Relaxed structures from a DFT study of the reaction C5HF6O2* + H2 → Hhfac + H* at a full inhibitor layer of hexafluoroacetylacetone (enol) (bound by Hhfac → C5HO2F6* + ½ H2; 2.7 per nm²) on bare Cu(111)

They can include metastable forms and reference structures, such as a clean host or a free molecule. Learned potentials proposed many of the starting structures, and made any amorphous part.

A slab (C20Cu108F24H4O8), relaxed in r2SCAN+rVV10 with the first 54 atoms held:
164
Lattice="13.0813 0 0 -6.5407 11.3288 0 0 0 27.5" pbc="T T F"
Cu 2.907 0 6
Cu 7.267 0 6
Cu 11.628 0 6
Cu 0.727 1.259 6
Cu 5.087 1.259 6
Cu 9.448 1.259 6
Cu -1.454 2.518 6
Cu 2.907 2.518 6
Cu 7.267 2.518 6
Cu 0.727 3.776 6
Cu 5.087 3.776 6
Cu 9.448 3.776 6
Cu -1.454 5.035 6
Cu 2.907 5.035 6
Cu 7.267 5.035 6
Cu -3.634 6.294 6
Cu 0.727 6.294 6
Cu 5.087 6.294 6
Cu -1.454 7.553 6
Cu 2.907 7.553 6
Cu 7.267 7.553 6
Cu -3.634 8.811 6
Cu 0.727 8.811 6
Cu 5.087 8.811 6
Cu -5.814 10.07 6
Cu -1.453 10.07 6
Cu 2.907 10.07 6
Cu 1.454 0 8.055
Cu 5.814 0 8.055
Cu 10.174 0 8.055
Cu -0.727 1.259 8.055
Cu 3.634 1.259 8.055
Cu 7.994 1.259 8.055
Cu 1.454 2.518 8.055
Cu 5.814 2.518 8.055
Cu 10.174 2.518 8.055
Cu -0.727 3.776 8.055
Cu 3.634 3.776 8.055
Cu 7.994 3.776 8.055
Cu -2.907 5.035 8.055
Cu 1.454 5.035 8.055
Cu 5.814 5.035 8.055
Cu -0.727 6.294 8.055
Cu 3.634 6.294 8.055
Cu 7.994 6.294 8.055
Cu -2.907 7.553 8.055
Cu 1.454 7.553 8.055
Cu 5.814 7.553 8.055
Cu -5.087 8.811 8.055
Cu -0.727 8.811 8.055
Cu 3.634 8.811 8.055
Cu -2.907 10.07 8.055
Cu 1.454 10.07 8.055
Cu 5.814 10.07 8.055
Cu 2.184 1.241 10.095
Cu 10.892 1.238 10.09
Cu 6.514 1.261 10.118
Cu 0.005 2.496 10.09
Cu 4.356 2.485 10.125
Cu 8.714 2.519 10.123
Cu 2.176 3.756 10.089
Cu 6.529 3.765 10.097
Cu 10.879 3.767 10.099
Cu -0.012 5.019 10.069
Cu 4.35 5.02 10.081
Cu 8.708 5.004 10.118
Cu -2.194 6.275 10.069
Cu 2.179 6.296 10.103
Cu 6.531 6.268 10.099
Cu 8.712 7.54 10.067
Cu 0.001 7.553 10.097
Cu 4.332 7.555 10.134
Cu -2.18 8.81 10.09
Cu 2.164 8.799 10.146
Cu 6.527 8.795 10.091
Cu -0.01 10.05 10.112
Cu -4.373 10.063 10.108
Cu 4.363 10.053 10.103
Cu 2.177 11.314 10.077
Cu 6.535 11.312 10.127
Cu -2.174 11.318 10.158
Cu 7.27 0.016 12.065
Cu 11.662 0.02 12.131
Cu 0.706 1.266 12.138
Cu 9.428 1.275 12.099
Cu -1.437 2.516 12.081
Cu 7.263 2.501 12.135
Cu 2.897 2.553 12.123
Cu 0.707 3.79 12.097
Cu 5.049 3.788 12.108
Cu -1.445 5.035 12.11
Cu 2.887 5.022 12.118
Cu 7.257 5.037 12.149
Cu -3.632 6.292 12.094
Cu 0.699 6.252 12.087
Cu 5.062 6.271 12.102
Cu -1.481 7.492 12.072
Cu 7.291 7.5 12.088
Cu -3.644 8.765 12.1
Cu 5.077 8.753 12.141
Cu 7.285 10.026 12.141
Cu 2.887 10.058 12.099
Cu -3.639 11.258 12.146
Cu 9.468 3.781 12.212
Cu 2.884 7.506 12.244
Cu 0.713 8.779 12.188
Cu -1.486 10.03 12.175
Cu 5.075 1.262 12.252
O 2.139 1.236 13.724
O 3.801 11.02 13.737
O 6.977 4.021 13.933
O 6.069 9.276 13.901
O -0.447 9.443 13.902
O 2.097 8.126 14.14
O 9.906 3.745 14.169
O 5.072 1.214 14.275
F 5.478 6.248 14.875
C 2.166 1.583 14.96
F 0.549 3.264 15.021
C 7.2 4.646 15.019
F 2.633 5.566 15.014
C -0.641 8.817 14.986
C 3.754 10.716 14.979
F 1.461 11.235 14.971
F -0.178 1.222 15.09
C 1.507 7.638 15.145
F -2.751 7.791 15.084
C 5.822 9.429 15.131
F -2.722 9.957 15.132
C 9.643 4.405 15.202
F -1.235 5.248 15.313
C 4.592 1.427 15.404
C 0.813 2.033 15.504
C -2.068 8.866 15.544
C 0.253 7.985 15.647
F 7.665 8.002 15.58
C 9.118 0.024 15.707
F 4.964 4.308 15.706
C 8.407 4.872 15.658
C 5.935 5.232 15.651
C 4.681 9.991 15.702
C 3.258 1.659 15.788
F 9.36 1.334 15.884
C 2.268 6.526 15.883
C -2.204 4.703 16.07
C 6.951 9.015 16.079
F 6.743 2.02 16.232
F -5.29 10.06 16.249
F 3.383 7.02 16.446
H -0.089 7.499 16.547
C 5.616 1.381 16.557
F -1.726 3.567 16.599
H 8.389 5.432 16.58
F 5.927 0.095 16.818
H 3.078 1.917 16.819
F 0.767 2.091 16.834
H 4.551 9.917 16.771
F 6.113 5.717 16.879
F 1.553 5.941 16.85
F -2.109 8.827 16.877
F 2.343 10.807 16.905
F -2.447 5.55 17.081
F 6.504 8.657 17.287
F 5.159 1.921 17.695

A slab (C20Cu108F24H6O8), relaxed in r2SCAN+rVV10 with the first 54 atoms held:
166
Lattice="13.0813 0 0 -6.5407 11.3288 0 0 0 27.5" pbc="T T F"
Cu 2.907 0 6
Cu 7.267 0 6
Cu 11.628 0 6
Cu 0.727 1.259 6
Cu 5.087 1.259 6
Cu 9.448 1.259 6
Cu -1.454 2.518 6
Cu 2.907 2.518 6
Cu 7.267 2.518 6
Cu 0.727 3.776 6
Cu 5.087 3.776 6
Cu 9.448 3.776 6
Cu -1.454 5.035 6
Cu 2.907 5.035 6
Cu 7.267 5.035 6
Cu -3.634 6.294 6
Cu 0.727 6.294 6
Cu 5.087 6.294 6
Cu -1.454 7.553 6
Cu 2.907 7.553 6
Cu 7.267 7.553 6
Cu -3.634 8.811 6
Cu 0.727 8.811 6
Cu 5.087 8.811 6
Cu -5.814 10.07 6
Cu -1.453 10.07 6
Cu 2.907 10.07 6
Cu 1.454 0 8.055
Cu 5.814 0 8.055
Cu 10.174 0 8.055
Cu -0.727 1.259 8.055
Cu 3.634 1.259 8.055
Cu 7.994 1.259 8.055
Cu 1.454 2.518 8.055
Cu 5.814 2.518 8.055
Cu 10.174 2.518 8.055
Cu -0.727 3.776 8.055
Cu 3.634 3.776 8.055
Cu 7.994 3.776 8.055
Cu -2.907 5.035 8.055
Cu 1.454 5.035 8.055
Cu 5.814 5.035 8.055
Cu -0.727 6.294 8.055
Cu 3.634 6.294 8.055
Cu 7.994 6.294 8.055
Cu -2.907 7.553 8.055
Cu 1.454 7.553 8.055
Cu 5.814 7.553 8.055
Cu -5.087 8.811 8.055
Cu -0.727 8.811 8.055
Cu 3.634 8.811 8.055
Cu -2.907 10.07 8.055
Cu 1.454 10.07 8.055
Cu 5.814 10.07 8.055
Cu 2.185 1.244 10.096
Cu 10.898 1.241 10.099
Cu 6.512 1.255 10.102
Cu -0.009 2.493 10.112
Cu 4.355 2.489 10.127
Cu 8.717 2.522 10.108
Cu 2.176 3.752 10.088
Cu 6.527 3.773 10.098
Cu 10.884 3.751 10.126
Cu -0.013 5.017 10.068
Cu 4.348 5.02 10.082
Cu 8.703 5.008 10.12
Cu -2.197 6.272 10.066
Cu 2.178 6.293 10.105
Cu 6.532 6.269 10.102
Cu -0.002 7.549 10.094
Cu 8.712 7.543 10.069
Cu 4.332 7.551 10.131
Cu -2.18 8.81 10.09
Cu 2.163 8.794 10.145
Cu 6.529 8.798 10.095
Cu -0.011 10.048 10.104
Cu 4.36 10.049 10.094
Cu -4.371 10.062 10.111
Cu 2.177 11.309 10.069
Cu 6.541 11.311 10.124
Cu -2.172 11.321 10.156
Cu 7.265 0.011 12.056
Cu 0.735 1.247 12.14
Cu 9.402 1.269 12.075
Cu 2.899 2.548 12.133
Cu 7.255 2.501 12.094
Cu 0.716 3.797 12.089
Cu 5.05 3.79 12.112
Cu -1.45 5.041 12.103
Cu 2.887 5.023 12.119
Cu -3.632 6.298 12.093
Cu 0.697 6.256 12.088
Cu 5.059 6.273 12.103
Cu -1.482 7.497 12.072
Cu 7.293 7.501 12.087
Cu 5.076 8.743 12.137
Cu -3.637 8.768 12.108
Cu 2.887 10.053 12.095
Cu -3.629 11.267 12.147
Cu 5.134 11.313 12.103
Cu 5.081 1.27 12.249
Cu -1.443 2.498 12.156
Cu 9.434 3.792 12.211
Cu 7.249 5.032 12.177
Cu 0.71 8.775 12.17
Cu -5.776 10.029 12.156
Cu -1.483 10.037 12.174
Cu 2.876 7.507 12.254
O 3.817 11.012 13.722
O 2.203 1.36 13.798
H 11.76 2.048 13.859
H 11.242 2.631 13.935
O 6.107 9.328 13.874
O -0.352 9.481 13.877
O 6.85 4.322 14.039
O 9.685 3.861 14.212
O 2.16 8.069 14.193
O 5.212 1.33 14.264
C 2.305 1.756 15.014
F 0.555 3.308 15.009
F 2.618 5.513 15.027
F 5.324 6.454 14.985
C -0.567 8.896 14.983
C 3.799 10.735 14.971
F 1.522 11.319 14.975
C 7.109 4.931 15.116
F -2.747 8.033 15.09
C 5.894 9.502 15.109
F -2.548 10.19 15.138
C 9.523 4.579 15.231
F -1.316 5.312 15.185
C 1.513 7.598 15.165
C 4.753 1.604 15.388
F 0.036 1.246 15.465
C -1.98 9.051 15.548
C 0.981 2.192 15.636
F 7.677 8.024 15.579
C 9.179 0.053 15.714
C 8.342 5.122 15.726
C 0.274 8.023 15.654
C 4.753 10.046 15.694
C 3.432 1.868 15.79
C 5.866 5.511 15.792
F 9.467 1.351 15.925
C 2.172 6.423 15.907
F 4.948 4.548 15.964
C -2.261 4.83 16.016
C 7.061 9.125 16.021
F -5.111 10.121 16.024
F 6.923 2.195 16.164
C 5.792 1.586 16.529
F -1.8 3.68 16.533
H 8.38 5.693 16.64
F 3.219 6.863 16.626
H -0.103 7.561 16.553
F 6.085 0.305 16.834
H 3.289 2.176 16.814
F 1.345 5.793 16.751
H 4.647 9.999 16.768
F 1.051 2.459 16.938
F -2.02 9.015 16.882
F 2.391 10.814 16.898
F -2.396 5.705 17.02
F 6.094 6.075 16.979
F 6.686 8.916 17.287
F 5.363 2.172 17.655

A slab (C20Cu108F24H6O8), relaxed in r2SCAN+rVV10 with the first 54 atoms held:
166
Lattice="13.0813 0 0 -6.5407 11.3288 0 0 0 27.5" pbc="T T F"
Cu 2.907 0 6
Cu 7.267 0 6
Cu 11.628 0 6
Cu 0.727 1.259 6
Cu 5.087 1.259 6
Cu 9.448 1.259 6
Cu -1.454 2.518 6
Cu 2.907 2.518 6
Cu 7.267 2.518 6
Cu 0.727 3.776 6
Cu 5.087 3.776 6
Cu 9.448 3.776 6
Cu -1.454 5.035 6
Cu 2.907 5.035 6
Cu 7.267 5.035 6
Cu -3.634 6.294 6
Cu 0.727 6.294 6
Cu 5.087 6.294 6
Cu -1.454 7.553 6
Cu 2.907 7.553 6
Cu 7.267 7.553 6
Cu -3.634 8.811 6
Cu 0.727 8.811 6
Cu 5.087 8.811 6
Cu -5.814 10.07 6
Cu -1.453 10.07 6
Cu 2.907 10.07 6
Cu 1.454 0 8.055
Cu 5.814 0 8.055
Cu 10.174 0 8.055
Cu -0.727 1.259 8.055
Cu 3.634 1.259 8.055
Cu 7.994 1.259 8.055
Cu 1.454 2.518 8.055
Cu 5.814 2.518 8.055
Cu 10.174 2.518 8.055
Cu -0.727 3.776 8.055
Cu 3.634 3.776 8.055
Cu 7.994 3.776 8.055
Cu -2.907 5.035 8.055
Cu 1.454 5.035 8.055
Cu 5.814 5.035 8.055
Cu -0.727 6.294 8.055
Cu 3.634 6.294 8.055
Cu 7.994 6.294 8.055
Cu -2.907 7.553 8.055
Cu 1.454 7.553 8.055
Cu 5.814 7.553 8.055
Cu -5.087 8.811 8.055
Cu -0.727 8.811 8.055
Cu 3.634 8.811 8.055
Cu -2.907 10.07 8.055
Cu 1.454 10.07 8.055
Cu 5.814 10.07 8.055
Cu 2.183 1.247 10.096
Cu 6.508 1.246 10.113
Cu 10.883 1.237 10.096
Cu -0.001 2.501 10.084
Cu 4.357 2.491 10.143
Cu 8.722 2.511 10.131
Cu 2.176 3.754 10.091
Cu 6.523 3.761 10.089
Cu 10.875 3.774 10.099
Cu -0.011 5.022 10.071
Cu 4.356 5.018 10.086
Cu 8.704 5.01 10.107
Cu -2.186 6.282 10.063
Cu 2.176 6.286 10.083
Cu 6.539 6.277 10.112
Cu 8.7 7.541 10.077
Cu 0.008 7.552 10.106
Cu 4.352 7.564 10.118
Cu -2.174 8.81 10.09
Cu 2.161 8.806 10.122
Cu 6.522 8.782 10.119
Cu -0.012 10.036 10.138
Cu -4.363 10.068 10.082
Cu 4.361 10.051 10.112
Cu 2.171 11.317 10.087
Cu 6.525 11.325 10.105
Cu -2.172 11.316 10.163
Cu 11.663 0 12.131
Cu 0.679 1.265 12.123
Cu 9.421 1.27 12.14
Cu -1.456 2.523 12.074
Cu 7.251 2.476 12.096
Cu 2.888 2.557 12.137
Cu 0.701 3.794 12.093
Cu 5.052 3.797 12.143
Cu -1.439 5.035 12.109
Cu 2.882 5.028 12.116
Cu 7.266 5.012 12.115
Cu -3.605 6.288 12.062
Cu 0.713 6.252 12.1
Cu 5.044 6.29 12.09
Cu -1.467 7.503 12.084
Cu 2.901 7.508 12.132
Cu -3.639 8.788 12.072
Cu -5.802 10.049 12.073
Cu 2.875 10.024 12.091
Cu -3.648 11.276 12.13
Cu 0.7 11.323 12.085
Cu 9.454 3.774 12.204
Cu 7.294 7.514 12.159
Cu 0.712 8.763 12.235
Cu 5.081 8.789 12.226
Cu -1.474 10.019 12.212
Cu 5.063 1.27 12.27
O 1.967 1.325 13.722
O 3.58 11.196 13.682
H 7.689 7.166 13.85
O 6.667 4.282 13.925
H 7.081 7.658 13.942
O 1.364 8.451 14.148
O 9.596 4.11 14.164
O 5.612 9.156 14.245
O -1.22 9.858 14.171
O 4.812 1.388 14.309
F 7.61 0.043 14.865
C 3.386 10.995 14.941
F -0.402 1.115 15.028
C 1.917 1.615 14.972
F 0.192 3.2 15.022
C 6.843 4.787 15.078
F 2.043 5.939 15.093
F 5.087 6.35 15.064
C -1.395 9.047 15.105
F -3.37 7.749 15.234
C 0.818 7.963 15.18
F -3.62 9.902 15.203
F 8.896 1.746 15.258
C 9.297 4.627 15.259
C 4.326 1.528 15.444
C 5.265 9.487 15.396
C 8.737 0.434 15.494
C 0.526 1.978 15.485
F -1.534 5.321 15.494
F 4.584 4.326 15.643
C 5.541 5.263 15.734
C -0.454 8.195 15.69
C -2.83 8.922 15.654
C 2.979 1.683 15.834
C 8.035 4.991 15.753
C 4.146 10.241 15.793
C 1.701 6.946 15.922
C -2.568 4.821 16.185
F 7.076 8.141 16.208
F 6.463 2.15 16.288
F 2.839 7.527 16.339
C 5.338 1.504 16.609
H -0.759 7.632 16.559
C 6.205 9.091 16.557
F 10.892 3.633 16.687
H 7.989 5.438 16.735
F 8.56 0.26 16.804
F 0.441 2.004 16.814
H 3.91 10.275 16.846
F 5.652 0.225 16.894
H 2.776 1.889 16.872
F 6.917 10.172 16.937
F 5.668 5.601 17.016
F 1.11 6.402 16.992
F -2.877 8.925 16.989
F -2.804 5.643 17.219
F 5.522 8.658 17.623
F 4.864 2.059 17.733

A slab (C20Cu108F24H4O8), relaxed in r2SCAN+rVV10 with the first 54 atoms held:
164
Lattice="13.0813 0 0 -6.5407 11.3288 0 0 0 27.5" pbc="T T F"
Cu 2.907 0 6
Cu 7.267 0 6
Cu 11.628 0 6
Cu 0.727 1.259 6
Cu 5.087 1.259 6
Cu 9.448 1.259 6
Cu -1.454 2.518 6
Cu 2.907 2.518 6
Cu 7.267 2.518 6
Cu 0.727 3.776 6
Cu 5.087 3.776 6
Cu 9.448 3.776 6
Cu -1.454 5.035 6
Cu 2.907 5.035 6
Cu 7.267 5.035 6
Cu -3.634 6.294 6
Cu 0.727 6.294 6
Cu 5.087 6.294 6
Cu -1.454 7.553 6
Cu 2.907 7.553 6
Cu 7.267 7.553 6
Cu -3.634 8.811 6
Cu 0.727 8.811 6
Cu 5.087 8.811 6
Cu -5.814 10.07 6
Cu -1.453 10.07 6
Cu 2.907 10.07 6
Cu 1.454 0 8.055
Cu 5.814 0 8.055
Cu 10.174 0 8.055
Cu -0.727 1.259 8.055
Cu 3.634 1.259 8.055
Cu 7.994 1.259 8.055
Cu 1.454 2.518 8.055
Cu 5.814 2.518 8.055
Cu 10.174 2.518 8.055
Cu -0.727 3.776 8.055
Cu 3.634 3.776 8.055
Cu 7.994 3.776 8.055
Cu -2.907 5.035 8.055
Cu 1.454 5.035 8.055
Cu 5.814 5.035 8.055
Cu -0.727 6.294 8.055
Cu 3.634 6.294 8.055
Cu 7.994 6.294 8.055
Cu -2.907 7.553 8.055
Cu 1.454 7.553 8.055
Cu 5.814 7.553 8.055
Cu -5.087 8.811 8.055
Cu -0.727 8.811 8.055
Cu 3.634 8.811 8.055
Cu -2.907 10.07 8.055
Cu 1.454 10.07 8.055
Cu 5.814 10.07 8.055
Cu 2.183 1.241 10.095
Cu 10.892 1.238 10.09
Cu 6.513 1.262 10.117
Cu 0.005 2.496 10.091
Cu 4.356 2.486 10.126
Cu 8.713 2.52 10.119
Cu 2.176 3.756 10.089
Cu 6.528 3.766 10.097
Cu 10.879 3.767 10.099
Cu -0.012 5.019 10.068
Cu 4.35 5.02 10.082
Cu 8.708 5.004 10.119
Cu -2.194 6.275 10.069
Cu 2.179 6.296 10.104
Cu 6.531 6.269 10.098
Cu 8.712 7.54 10.068
Cu 0.001 7.553 10.096
Cu 4.331 7.555 10.134
Cu -2.18 8.809 10.09
Cu 2.164 8.799 10.147
Cu 6.526 8.795 10.091
Cu -4.375 10.062 10.109
Cu -0.01 10.05 10.109
Cu 4.362 10.053 10.103
Cu 2.176 11.313 10.076
Cu 6.534 11.311 10.129
Cu -2.174 11.318 10.156
Cu 7.27 0.017 12.064
Cu 11.657 0.023 12.135
Cu 0.706 1.264 12.138
Cu 9.426 1.275 12.094
Cu -1.438 2.517 12.082
Cu 7.263 2.502 12.131
Cu 2.896 2.552 12.124
Cu 0.706 3.79 12.097
Cu 5.048 3.789 12.111
Cu -1.446 5.035 12.11
Cu 2.886 5.023 12.118
Cu 7.258 5.037 12.149
Cu -3.631 6.291 12.097
Cu 0.698 6.252 12.087
Cu 5.061 6.273 12.101
Cu -1.481 7.492 12.072
Cu 7.292 7.5 12.087
Cu -3.643 8.765 12.101
Cu 5.076 8.755 12.141
Cu 7.287 10.027 12.145
Cu 2.886 10.06 12.101
Cu -3.636 11.259 12.144
Cu 5.076 1.263 12.25
Cu 9.468 3.781 12.212
Cu 0.713 8.78 12.182
Cu -1.484 10.032 12.174
Cu 2.88 7.508 12.251
O 2.144 1.24 13.724
O 3.797 10.995 13.751
O 6.942 4.032 13.933
O 6.084 9.292 13.888
O -0.417 9.435 13.895
O 9.857 3.681 14.179
O 2.131 8.106 14.165
O 5.081 1.227 14.272
F 5.454 6.262 14.863
C 2.173 1.588 14.96
F 0.543 3.256 15.017
C 7.178 4.66 15.015
F 2.621 5.524 15.002
C -0.618 8.81 14.979
C 3.752 10.675 14.986
F 1.474 11.27 14.962
F -0.167 1.208 15.1
C 1.518 7.607 15.148
F -2.74 7.81 15.085
C 5.841 9.426 15.122
F -2.683 9.976 15.121
C 9.615 4.372 15.197
F -1.265 5.218 15.275
C 4.602 1.443 15.4
C 0.819 2.029 15.507
C -2.043 8.879 15.538
C 8.391 4.872 15.648
C 0.26 7.961 15.638
F 7.676 7.99 15.561
F 4.955 4.337 15.74
C 5.923 5.261 15.652
C 4.692 9.958 15.702
C 2.569 11.282 15.735
C 3.267 1.671 15.786
C 2.253 6.474 15.881
F 9.386 1.231 16.045
C -2.222 4.672 16.048
C 6.983 9.019 16.056
F 6.753 2.045 16.223
F -5.245 10.059 16.186
F 3.364 6.945 16.471
H -0.095 7.47 16.531
C 5.628 1.404 16.552
F -1.735 3.538 16.573
H 8.386 5.445 16.562
F 5.942 0.12 16.816
H 3.087 1.932 16.817
F 0.776 2.095 16.837
F 1.516 5.88 16.826
H 4.564 9.868 16.771
F 6.119 5.771 16.868
F -2.083 8.848 16.872
F 2.285 10.632 16.869
F -2.451 5.522 17.059
F 6.559 8.689 17.28
F 5.171 1.945 17.689

A slab (C15Cu108F18H4O6), relaxed in r2SCAN+rVV10 with the first 54 atoms held:
151
Lattice="13.0813 0 0 -6.5407 11.3288 0 0 0 27.5" pbc="T T F"
Cu 2.907 0 6
Cu 7.267 0 6
Cu 11.628 0 6
Cu 0.727 1.259 6
Cu 5.087 1.259 6
Cu 9.448 1.259 6
Cu -1.454 2.518 6
Cu 2.907 2.518 6
Cu 7.267 2.518 6
Cu 0.727 3.776 6
Cu 5.087 3.776 6
Cu 9.448 3.776 6
Cu -1.454 5.035 6
Cu 2.907 5.035 6
Cu 7.267 5.035 6
Cu -3.634 6.294 6
Cu 0.727 6.294 6
Cu 5.087 6.294 6
Cu -1.454 7.553 6
Cu 2.907 7.553 6
Cu 7.267 7.553 6
Cu -3.634 8.811 6
Cu 0.727 8.811 6
Cu 5.087 8.811 6
Cu -5.814 10.07 6
Cu -1.453 10.07 6
Cu 2.907 10.07 6
Cu 1.454 0 8.055
Cu 5.814 0 8.055
Cu 10.174 0 8.055
Cu -0.727 1.259 8.055
Cu 3.634 1.259 8.055
Cu 7.994 1.259 8.055
Cu 1.454 2.518 8.055
Cu 5.814 2.518 8.055
Cu 10.174 2.518 8.055
Cu -0.727 3.776 8.055
Cu 3.634 3.776 8.055
Cu 7.994 3.776 8.055
Cu -2.907 5.035 8.055
Cu 1.454 5.035 8.055
Cu 5.814 5.035 8.055
Cu -0.727 6.294 8.055
Cu 3.634 6.294 8.055
Cu 7.994 6.294 8.055
Cu -2.907 7.553 8.055
Cu 1.454 7.553 8.055
Cu 5.814 7.553 8.055
Cu -5.087 8.811 8.055
Cu -0.727 8.811 8.055
Cu 3.634 8.811 8.055
Cu -2.907 10.07 8.055
Cu 1.454 10.07 8.055
Cu 5.814 10.07 8.055
Cu 2.179 1.246 10.101
Cu 6.53 1.237 10.147
Cu 10.905 1.237 10.106
Cu 0.005 2.5 10.093
Cu 4.364 2.492 10.142
Cu 8.714 2.515 10.116
Cu 2.177 3.759 10.094
Cu 6.533 3.758 10.101
Cu 10.879 3.77 10.102
Cu -0.013 5.03 10.075
Cu 4.357 5.013 10.103
Cu 8.713 5.008 10.119
Cu -2.188 6.284 10.082
Cu 2.166 6.282 10.083
Cu 6.531 6.271 10.095
Cu 4.347 7.542 10.074
Cu 8.71 7.54 10.081
Cu 0 7.558 10.112
Cu -2.192 8.795 10.081
Cu 2.169 8.794 10.072
Cu 6.539 8.815 10.108
Cu -4.385 10.064 10.129
Cu -0.011 10.057 10.077
Cu 4.344 10.073 10.126
Cu -2.189 11.323 10.114
Cu 2.174 11.319 10.073
Cu 6.534 11.313 10.158
Cu 9.44 1.228 12.086
Cu 0.697 1.294 12.133
Cu -1.442 2.533 12.079
Cu 7.279 2.465 12.136
Cu 2.9 2.583 12.135
Cu 0.706 3.823 12.098
Cu 2.882 5.05 12.129
Cu -1.447 5.054 12.121
Cu 7.273 5.06 12.127
Cu -3.622 6.297 12.111
Cu 0.716 6.294 12.13
Cu 5.061 6.303 12.111
Cu -1.456 7.532 12.135
Cu 2.893 7.519 12.114
Cu 7.259 7.52 12.103
Cu -3.626 8.767 12.116
Cu 5.05 8.762 12.094
Cu -1.471 10.006 12.094
Cu 2.872 10.019 12.139
Cu -3.632 11.273 12.129
Cu 5.079 1.224 12.2
Cu 5.055 3.801 12.155
Cu 9.465 3.786 12.194
Cu 0.712 8.78 12.18
Cu 7.241 10.014 12.228
Cu 0.738 11.277 12.151
Cu 5.066 11.303 12.206
H 1.444 10.029 13.103
O 2.192 1.251 13.686
O 6.615 3.773 13.755
O 9.496 3.3 14.125
O 11.253 0.103 14.159
O 5.07 0.815 14.156
O -5.771 10.079 14.217
F 0.05 2.195 14.803
F 7.9 7.398 14.902
C 2.235 1.284 14.965
C 6.769 4.136 14.977
F 5.19 5.89 15.077
C 6.686 9.424 15.1
C 4.523 10.603 15.079
F 8.97 0.377 15.326
C 4.604 0.699 15.311
C 9.179 3.693 15.269
F 4.449 3.87 15.349
C 5.375 9.586 15.531
C 5.487 4.683 15.611
C 0.972 1.786 15.679
C 7.923 4.119 15.732
F 2.491 9.576 15.749
C 3.301 0.941 15.768
F -1.707 4.407 15.752
C 7.549 8.359 15.795
C 3.183 10.728 15.833
F -0.175 10.589 15.947
C 10.357 3.696 16.263
F -4.398 8.902 16.253
H 5.021 8.958 16.335
C 5.661 0.317 16.36
F 0.427 0.829 16.447
F 6.514 1.347 16.528
F 10.793 2.445 16.471
F 1.265 2.824 16.477
H 3.133 0.918 16.836
H 7.851 4.444 16.758
F 6.941 7.742 16.814
F 5.571 4.834 16.932
F 3.378 10.984 17.136
F 10.042 4.224 17.452
F 5.138 0.025 17.557
